Relaxed structures from a DFT study of Ni on Ge's site at the 90° Shockley partial in Ge (Fd-3m)

They can include metastable forms and reference structures, such as a clean host or a free molecule. Learned potentials proposed many of the starting structures, and made any amorphous part.

The defect in the dipole's cell (Ge575Ni, charge +2), relaxed in r2SCAN:
576
Lattice="19.6782 -19.7375 0.0104 21.9969 19.7375 -0.0297 0 0 16.0607" pbc="T T T"
Ge 22.772 -16.021 0.005
Ge 22.681 -13.559 0.005
Ge 24.963 -12.694 0.007
Ge 11 -10.31 0.008
Ge 18.008 -10.283 0.005
Ge 24.943 -10.247 0.009
Ge 20.333 -9.459 0.005
Ge 20.377 -6.991 0.013
Ge 27.274 -6.99 0.011
Ge 15.731 -6.167 0.003
Ge 22.704 -6.163 0.011
Ge 29.58 -6.202 0.035
Ge 8.617 -6.147 0.004
Ge 15.84 -3.695 0.009
Ge 22.824 -3.699 0.02
Ge 3.831 -2.88 0.009
Ge 18.213 -2.884 0.011
Ge 25.157 -2.869 0.017
Ge 18.533 -0.429 0.022
Ge 25.447 -0.417 0.008
Ge 1.11 0.409 0.001
Ge 20.869 0.412 0.008
Ge 28.145 2.846 0.021
Ge 7.665 2.919 -0.007
Ge 21.154 2.868 0.016
Ge 14.356 3.017 0.022
Ge 23.497 3.7 0.018
Ge 16.659 3.758 0.011
Ge 30.627 6.089 0.02
Ge 16.722 6.197 0.01
Ge 23.612 6.164 0.01
Ge 32.977 6.917 -0.021
Ge 19.029 6.997 0.004
Ge 25.95 6.978 0.013
Ge 19.053 9.449 0
Ge 25.985 9.447 0
Ge 12.154 9.465 -0.011
Ge 14.453 10.26 0.012
Ge 21.356 10.275 -0.007
Ge 28.318 10.257 0.005
Ge 14.429 12.699 0.037
Ge 21.32 12.737 -0.019
Ge 28.295 12.737 -0.012
Ge 16.727 13.486 -0.022
Ge 23.625 13.561 -0.02
Ge 29.638 -3.761 0.066
Ge 31.941 -3.017 0.139
Ge 3.48 -0.415 0.066
Ge 7.946 0.449 0.067
Ge 30.555 3.586 0.053
Ge 13.929 0.638 0.282
Ge 32.356 -0.649 0.656
Ge 11.605 0.645 1.309
Ge 34.713 -0.625 1.652
Ge 11.037 2.999 1.844
Ge 12.201 -6.09 1.941
Ge 12.239 -3.583 1.876
Ge 39.28 0.399 1.893
Ge 8.709 7.068 1.942
Ge 21.958 19.308 1.946
Ge 17.003 -16.867 1.985
Ge 19.308 -16.03 2.001
Ge 19.21 -13.567 2.005
Ge 26.114 -13.525 1.999
Ge 14.486 -12.809 2.004
Ge 21.517 -12.741 2.008
Ge 14.493 -10.309 2.002
Ge 21.492 -10.278 2.012
Ge 28.372 -10.247 1.99
Ge 16.832 -9.472 2.014
Ge 30.689 -9.497 2.01
Ge 9.838 -9.443 2.019
Ge 23.797 -9.442 2.016
Ge 30.686 -7.08 2.024
Ge 16.876 -6.99 2.023
Ge 23.834 -6.986 2.022
Ge 9.847 -6.932 2.007
Ge 19.221 -6.175 2.021
Ge 26.144 -6.168 2.017
Ge 5.038 -3.691 2.023
Ge 19.338 -3.704 2.033
Ge 26.243 -3.713 2.032
Ge 35.211 -3.006 1.974
Ge 21.688 -2.878 2.026
Ge 7.36 -2.829 2.037
Ge 14.684 -2.821 1.994
Ge 21.951 -0.417 2.033
Ge 28.75 -0.438 2.048
Ge 24.303 0.419 2.012
Ge 4.253 2.887 2.005
Ge 17.72 2.875 2.026
Ge 24.637 2.872 2.031
Ge 34.138 3.51 1.973
Ge 20.041 3.695 2.025
Ge 27.016 3.675 2.044
Ge 6.501 3.768 1.977
Ge 13.268 3.895 2.001
Ge 34.141 6.036 1.978
Ge 27.114 6.148 2.024
Ge 20.15 6.156 2.016
Ge 13.294 6.302 2.015
Ge 29.477 6.927 2.046
Ge 15.605 7.031 2.013
Ge 22.468 6.988 2.016
Ge 29.505 9.429 2.014
Ge 15.611 9.462 2.018
Ge 22.505 9.454 2.006
Ge 17.91 10.266 2.007
Ge 24.826 10.278 2.005
Ge 17.871 12.711 1.997
Ge 24.801 12.747 1.993
Ge 20.155 13.555 1.984
Ge 27.123 13.575 1.997
Ge 20.049 16.013 1.964
Ge 22.33 16.848 1.969
Ge 32.976 -6.289 2.092
Ge 28.551 -2.907 2.065
Ge 15.183 -0.387 2.095
Ge 4.66 0.433 2.071
Ge 17.501 0.415 2.055
Ge 31.676 2.745 2.106
Ge 32.963 -3.869 2.153
Ge 7.076 -0.357 2.19
Ge 31.048 0.339 2.436
Ge 11.744 -0.36 3.613
Ge 35.745 0.348 3.746
Ge 11.135 -2.77 3.911
Ge 38.156 -0.441 3.886
Ge 35.466 2.816 3.949
Ge 9.881 3.853 3.864
Ge 9.865 6.277 3.927
Ge 20.487 -16.854 4.008
Ge 22.774 -16.017 4.019
Ge 15.711 -13.59 4.006
Ge 22.674 -13.561 4.017
Ge 18.033 -12.757 4.013
Ge 24.965 -12.731 4.016
Ge 11.004 -10.31 4.02
Ge 18.013 -10.287 4.017
Ge 24.931 -10.284 4.02
Ge 20.335 -9.464 4.019
Ge 27.226 -9.466 4.005
Ge 13.332 -9.436 4.002
Ge 20.377 -6.998 4.026
Ge 27.234 -7.037 4.023
Ge 13.354 -6.93 3.984
Ge 29.544 -6.303 4.023
Ge 22.697 -6.167 4.027
Ge 8.687 -6.059 4.026
Ge 15.717 -6.136 4.028
Ge 29.569 -3.898 4.047
Ge 36.331 -3.765 4.006
Ge 15.797 -3.653 4.042
Ge 22.811 -3.706 4.035
Ge 8.673 -3.536 4.019
Ge 3.804 -2.886 4.015
Ge 18.193 -2.869 4.043
Ge 25.131 -2.883 4.035
Ge 3.45 -0.422 4.009
Ge 25.346 -0.423 4.043
Ge 1.112 0.416 3.964
Ge 27.654 0.384 4.037
Ge 14.29 2.907 3.99
Ge 21.162 2.869 4.039
Ge 7.613 3.018 4.012
Ge 16.603 3.705 4.025
Ge 23.505 3.7 4.039
Ge 37.789 3.677 3.963
Ge 16.698 6.161 4.023
Ge 23.621 6.169 4.026
Ge 32.991 6.918 4
Ge 19.01 6.971 4.019
Ge 25.961 6.99 4.027
Ge 12.156 7.068 4.021
Ge 19.043 9.425 4.01
Ge 12.152 9.486 4.029
Ge 26.003 9.468 4.014
Ge 14.469 10.235 4.035
Ge 21.344 10.266 4.009
Ge 28.344 10.29 4.018
Ge 21.312 12.729 3.993
Ge 28.343 12.79 4.003
Ge 16.725 13.524 4.004
Ge 23.615 13.554 3.994
Ge 23.505 16.016 3.978
Ge 18.902 16.846 3.97
Ge 18.505 -0.413 4.112
Ge 14.039 0.443 4.075
Ge 20.873 0.411 4.077
Ge 28.152 2.818 4.069
Ge 30.594 3.576 4.145
Ge 30.637 6.078 4.078
Ge 14.458 12.655 4.061
Ge 31.802 -3.009 4.166
Ge 8.041 0.629 4.294
Ge 31.222 -0.663 4.711
Ge 10.352 0.637 5.341
Ge 28.938 -0.641 5.825
Ge 34.904 -0.452 5.876
Ge 39.347 0.409 5.89
Ge 10.914 2.98 5.874
Ge 17 -16.865 6.007
Ge 19.306 -16.033 6.019
Ge 19.209 -13.568 6.025
Ge 26.111 -13.51 6.04
Ge 14.545 -12.746 6.016
Ge 21.516 -12.746 6.028
Ge 14.524 -10.267 6.008
Ge 21.486 -10.284 6.032
Ge 28.38 -10.257 6.009
Ge 16.857 -9.451 6.023
Ge 23.791 -9.458 6.027
Ge 30.682 -9.459 6.042
Ge 9.839 -9.449 6.032
Ge 16.894 -6.979 6.027
Ge 23.82 -7.006 6.037
Ge 9.847 -6.942 6.03
Ge 19.237 -6.169 6.033
Ge 26.125 -6.201 6.032
Ge 12.196 -6.096 6.008
Ge 26.195 -3.763 6.048
Ge 5.016 -3.705 6.017
Ge 19.356 -3.704 6.042
Ge 12.226 -3.592 5.987
Ge 28.497 -3.021 6.036
Ge 21.704 -2.875 6.047
Ge 35.179 -2.923 5.993
Ge 7.321 -2.82 6.013
Ge 4.479 0.428 6.049
Ge 4.252 2.899 6.019
Ge 17.703 2.87 6.042
Ge 13.225 3.741 6.006
Ge 20.033 3.688 6.039
Ge 34.305 3.661 6.002
Ge 6.508 3.79 6.04
Ge 34.223 6.137 6.001
Ge 13.261 6.189 6.017
Ge 20.145 6.152 6.031
Ge 27.113 6.154 6.041
Ge 8.724 7.046 5.961
Ge 15.572 6.981 6.031
Ge 22.466 6.982 6.03
Ge 15.599 9.421 6.04
Ge 22.503 9.449 6.018
Ge 29.502 9.44 6.033
Ge 17.901 10.24 6.012
Ge 24.822 10.271 6.018
Ge 17.879 12.686 5.994
Ge 24.792 12.74 6.004
Ge 20.159 13.551 5.997
Ge 27.112 13.565 6.004
Ge 20.066 16.014 5.978
Ge 22.348 16.851 5.986
Ge 22.029 19.319 5.95
Ge 30.682 -7.038 6.053
Ge 32.988 -6.277 6.068
Ge 32.966 -3.859 6.109
Ge 14.641 -2.82 6.075
Ge 6.789 -0.383 6.119
Ge 22.01 -0.42 6.077
Ge 17.33 0.422 6.121
Ge 24.348 0.418 6.084
Ge 31.983 2.797 6.122
Ge 24.642 2.875 6.053
Ge 27.012 3.683 6.058
Ge 29.47 6.945 6.064
Ge 14.901 -0.351 6.217
Ge 32.635 0.39 6.357
Ge 10.22 -0.392 7.62
Ge 36.056 0.385 7.843
Ge 10.855 -2.804 7.916
Ge 38.348 -0.437 7.932
Ge 9.882 3.843 7.915
Ge 20.484 -16.854 8.033
Ge 22.772 -16.02 8.037
Ge 15.726 -13.567 8.03
Ge 22.682 -13.557 8.038
Ge 18.044 -12.74 8.036
Ge 24.965 -12.692 8.039
Ge 11.008 -10.302 8.04
Ge 18.019 -10.269 8.038
Ge 24.945 -10.245 8.04
Ge 13.345 -9.46 8.02
Ge 20.342 -9.45 8.04
Ge 27.248 -9.425 8.016
Ge 13.381 -6.97 8
Ge 20.384 -6.982 8.048
Ge 27.279 -6.983 8.039
Ge 15.736 -6.162 8.036
Ge 22.711 -6.158 8.048
Ge 8.617 -6.145 8.034
Ge 36.348 -3.804 7.963
Ge 8.53 -3.667 8.024
Ge 15.845 -3.691 8.044
Ge 3.832 -2.876 8.041
Ge 18.221 -2.88 8.05
Ge 25.592 -0.428 8.026
Ge 28.04 0.338 7.968
Ge 1.111 0.412 8.04
Ge 28.228 2.809 8.021
Ge 35.514 2.816 8.008
Ge 7.662 2.92 8.024
Ge 37.815 3.702 8.004
Ge 16.655 3.759 8.043
Ge 16.72 6.197 8.043
Ge 23.613 6.163 8.043
Ge 9.857 6.267 7.973
Ge 32.998 6.928 8.011
Ge 12.157 7.045 8.018
Ge 19.026 6.998 8.033
Ge 25.951 6.976 8.044
Ge 19.053 9.448 8.026
Ge 25.985 9.447 8.03
Ge 12.155 9.472 8.028
Ge 14.463 10.247 8.046
Ge 21.355 10.279 8.022
Ge 28.317 10.264 8.033
Ge 21.321 12.74 8.01
Ge 28.293 12.743 8.018
Ge 16.737 13.498 7.99
Ge 23.625 13.566 8.012
Ge 23.524 16.029 8.001
Ge 18.913 16.832 7.979
Ge 29.586 -6.179 8.056
Ge 22.832 -3.692 8.062
Ge 29.639 -3.735 8.076
Ge 31.958 -2.995 8.149
Ge 25.167 -2.868 8.059
Ge 3.48 -0.411 8.101
Ge 18.548 -0.426 8.068
Ge 7.938 0.449 8.096
Ge 20.892 0.41 8.068
Ge 21.159 2.867 8.053
Ge 14.353 3.016 8.054
Ge 30.646 3.537 8.096
Ge 23.502 3.697 8.055
Ge 30.661 6.059 8.056
Ge 14.449 12.68 8.062
Ge 13.923 0.637 8.314
Ge 32.5 -0.636 8.597
Ge 11.598 0.645 9.339
Ge 34.803 -0.655 9.638
Ge 12.237 -3.582 9.907
Ge 11.034 2.999 9.875
Ge 17.018 -16.862 10.037
Ge 19.319 -16.022 10.044
Ge 19.218 -13.56 10.043
Ge 26.118 -13.517 10.032
Ge 14.497 -12.802 10.038
Ge 21.525 -12.733 10.044
Ge 14.5 -10.303 10.036
Ge 21.502 -10.27 10.046
Ge 28.378 -10.232 10.023
Ge 16.838 -9.467 10.048
Ge 30.689 -9.469 10.046
Ge 9.84 -9.44 10.048
Ge 23.807 -9.431 10.049
Ge 9.847 -6.929 10.038
Ge 12.201 -6.088 9.972
Ge 35.251 -3.036 9.979
Ge 14.682 -2.82 10.025
Ge 39.337 0.408 9.986
Ge 4.254 2.892 10.039
Ge 24.672 2.864 10.05
Ge 34.167 3.521 10.014
Ge 27.056 3.646 10.043
Ge 6.502 3.773 10.01
Ge 13.265 3.895 10.033
Ge 34.157 6.046 10.01
Ge 27.129 6.129 10.038
Ge 20.148 6.16 10.046
Ge 13.293 6.302 10.047
Ge 15.605 7.029 10.048
Ge 22.466 6.991 10.044
Ge 8.712 7.078 9.975
Ge 29.507 9.433 10.034
Ge 22.504 9.456 10.035
Ge 17.911 10.264 10.03
Ge 24.824 10.28 10.033
Ge 17.875 12.707 10.013
Ge 24.799 12.749 10.024
Ge 20.159 13.55 10.016
Ge 27.12 13.579 10.027
Ge 20.055 16.005 9.995
Ge 22.335 16.846 10.006
Ge 21.995 19.309 10.013
Ge 16.882 -6.984 10.057
Ge 23.852 -6.975 10.056
Ge 30.692 -7.038 10.058
Ge 32.992 -6.293 10.105
Ge 19.229 -6.169 10.056
Ge 26.164 -6.15 10.05
Ge 5.035 -3.688 10.056
Ge 19.351 -3.697 10.07
Ge 26.277 -3.698 10.069
Ge 21.707 -2.87 10.068
Ge 28.59 -2.883 10.098
Ge 7.358 -2.827 10.068
Ge 15.178 -0.387 10.125
Ge 22.037 -0.416 10.072
Ge 28.992 -0.449 10.111
Ge 4.658 0.436 10.108
Ge 17.493 0.418 10.085
Ge 24.439 0.402 10.051
Ge 17.718 2.878 10.057
Ge 20.039 3.7 10.055
Ge 29.485 6.93 10.053
Ge 15.613 9.459 10.053
Ge 32.994 -3.871 10.155
Ge 7.074 -0.356 10.222
Ge 31.756 2.662 10.166
Ge 31.362 0.151 10.583
Ge 11.74 -0.36 11.641
Ge 35.665 0.293 11.79
Ge 11.133 -2.77 11.941
Ge 38.124 -0.462 11.927
Ge 9.881 3.854 11.895
Ge 20.499 -16.848 12.049
Ge 15.699 -13.607 12.042
Ge 18.025 -12.764 12.048
Ge 24.981 -12.705 12.049
Ge 13.331 -9.437 12.034
Ge 27.26 -9.409 12.038
Ge 13.353 -6.93 12.015
Ge 36.346 -3.811 12.018
Ge 8.672 -3.536 12.049
Ge 1.131 0.422 12.024
Ge 35.438 2.774 11.996
Ge 14.289 2.906 12.018
Ge 7.613 3.019 12.043
Ge 37.767 3.655 12.007
Ge 23.624 6.167 12.048
Ge 9.865 6.279 11.958
Ge 32.989 6.92 12.024
Ge 19.009 6.976 12.049
Ge 25.967 6.982 12.04
Ge 12.155 7.071 12.049
Ge 19.041 9.431 12.04
Ge 26.004 9.462 12.035
Ge 21.344 10.266 12.041
Ge 28.343 10.292 12.039
Ge 21.31 12.727 12.028
Ge 28.342 12.79 12.029
Ge 16.73 13.493 12.027
Ge 23.614 13.551 12.028
Ge 23.503 16.012 12.015
Ge 18.902 16.832 12
Ge 22.784 -16.005 12.056
Ge 22.688 -13.545 12.051
Ge 11.005 -10.308 12.05
Ge 18.013 -10.291 12.051
Ge 24.961 -10.248 12.052
Ge 20.338 -9.461 12.052
Ge 20.389 -6.993 12.059
Ge 27.299 -6.958 12.057
Ge 22.714 -6.156 12.06
Ge 29.616 -6.164 12.065
Ge 8.686 -6.059 12.056
Ge 15.715 -6.137 12.059
Ge 15.796 -3.653 12.072
Ge 22.845 -3.693 12.073
Ge 29.737 -3.703 12.085
Ge 3.802 -2.888 12.052
Ge 18.192 -2.867 12.071
Ge 25.18 -2.861 12.076
Ge 31.999 -2.763 12.127
Ge 3.461 -0.423 12.056
Ge 18.511 -0.412 12.131
Ge 25.519 -0.413 12.104
Ge 14.033 0.442 12.103
Ge 20.885 0.412 12.083
Ge 27.904 0.382 12.128
Ge 28.18 2.839 12.09
Ge 21.17 2.87 12.06
Ge 30.586 3.6 12.125
Ge 16.602 3.706 12.056
Ge 23.516 3.698 12.05
Ge 30.639 6.098 12.08
Ge 16.698 6.162 12.056
Ge 12.15 9.492 12.056
Ge 14.465 10.24 12.067
Ge 14.449 12.664 12.093
Ge 8.043 0.63 12.325
Ni 32.602 -0.513 12.483
Ge 10.354 0.637 13.371
Ge 34.596 -0.635 13.804
Ge 39.305 0.393 13.927
Ge 10.916 2.98 13.903
Ge 16.992 -16.877 14.038
Ge 14.499 -12.794 14.045
Ge 14.501 -10.3 14.038
Ge 28.381 -10.251 14.038
Ge 12.194 -6.097 14.038
Ge 5.018 -3.71 14.049
Ge 12.224 -3.593 14.016
Ge 35.223 -3.002 14.025
Ge 7.322 -2.823 14.045
Ge 34.189 3.557 14.025
Ge 13.227 3.74 14.034
Ge 34.162 6.067 14.028
Ge 13.262 6.188 14.043
Ge 8.725 7.051 13.99
Ge 22.504 9.446 14.047
Ge 17.899 10.238 14.048
Ge 24.825 10.265 14.044
Ge 17.872 12.683 14.034
Ge 24.794 12.734 14.033
Ge 20.153 13.547 14.032
Ge 27.113 13.559 14.035
Ge 20.053 16.008 14.017
Ge 22.336 16.846 14.021
Ge 22.005 19.313 13.988
Ge 19.3 -16.036 14.052
Ge 19.209 -13.57 14.056
Ge 26.114 -13.506 14.07
Ge 21.519 -12.739 14.058
Ge 21.498 -10.273 14.061
Ge 16.839 -9.471 14.053
Ge 30.679 -9.455 14.066
Ge 9.837 -9.45 14.06
Ge 23.807 -9.434 14.057
Ge 16.885 -6.994 14.055
Ge 23.854 -6.975 14.067
Ge 30.679 -7.029 14.082
Ge 9.846 -6.943 14.059
Ge 32.966 -6.255 14.092
Ge 19.23 -6.177 14.06
Ge 26.169 -6.144 14.065
Ge 32.967 -3.823 14.124
Ge 19.352 -3.71 14.067
Ge 26.29 -3.69 14.082
Ge 21.702 -2.876 14.069
Ge 28.624 -2.894 14.095
Ge 14.637 -2.82 14.103
Ge 29.105 -0.471 14.139
Ge 22.006 -0.42 14.079
Ge 4.493 0.43 14.087
Ge 17.325 0.423 14.138
Ge 24.343 0.423 14.068
Ge 31.797 2.735 14.123
Ge 4.26 2.901 14.052
Ge 17.705 2.87 14.068
Ge 24.637 2.879 14.072
Ge 20.036 3.69 14.061
Ge 27.002 3.694 14.072
Ge 6.513 3.793 14.071
Ge 20.146 6.156 14.058
Ge 27.106 6.161 14.063
Ge 15.571 6.985 14.062
Ge 22.469 6.98 14.054
Ge 29.463 6.954 14.075
Ge 15.594 9.427 14.073
Ge 29.499 9.445 14.054
Ge 6.798 -0.385 14.154
Ge 14.898 -0.351 14.241
Ge 31.642 0.215 14.423
Ge 10.227 -0.391 15.652
Ge 35.812 0.323 15.768
Ge 10.857 -2.805 15.946
Ge 38.191 -0.449 15.914
Ge 9.884 3.841 15.944
Ge 13.336 -9.468 16.048
Ge 27.245 -9.431 16.046
Ge 13.377 -6.976 16.028
Ge 36.333 -3.822 16.033
Ge 27.814 0.396 16.042
Ge 35.449 2.778 16.011
Ge 37.769 3.67 16.021
Ge 9.858 6.265 16
Ge 12.158 7.04 16.042
Ge 23.522 16.024 16.03
Ge 18.889 16.834 16.014
Ge 20.486 -16.858 16.058
Ge 15.699 -13.594 16.055
Ge 18.023 -12.757 16.062
Ge 8.532 -3.669 16.054
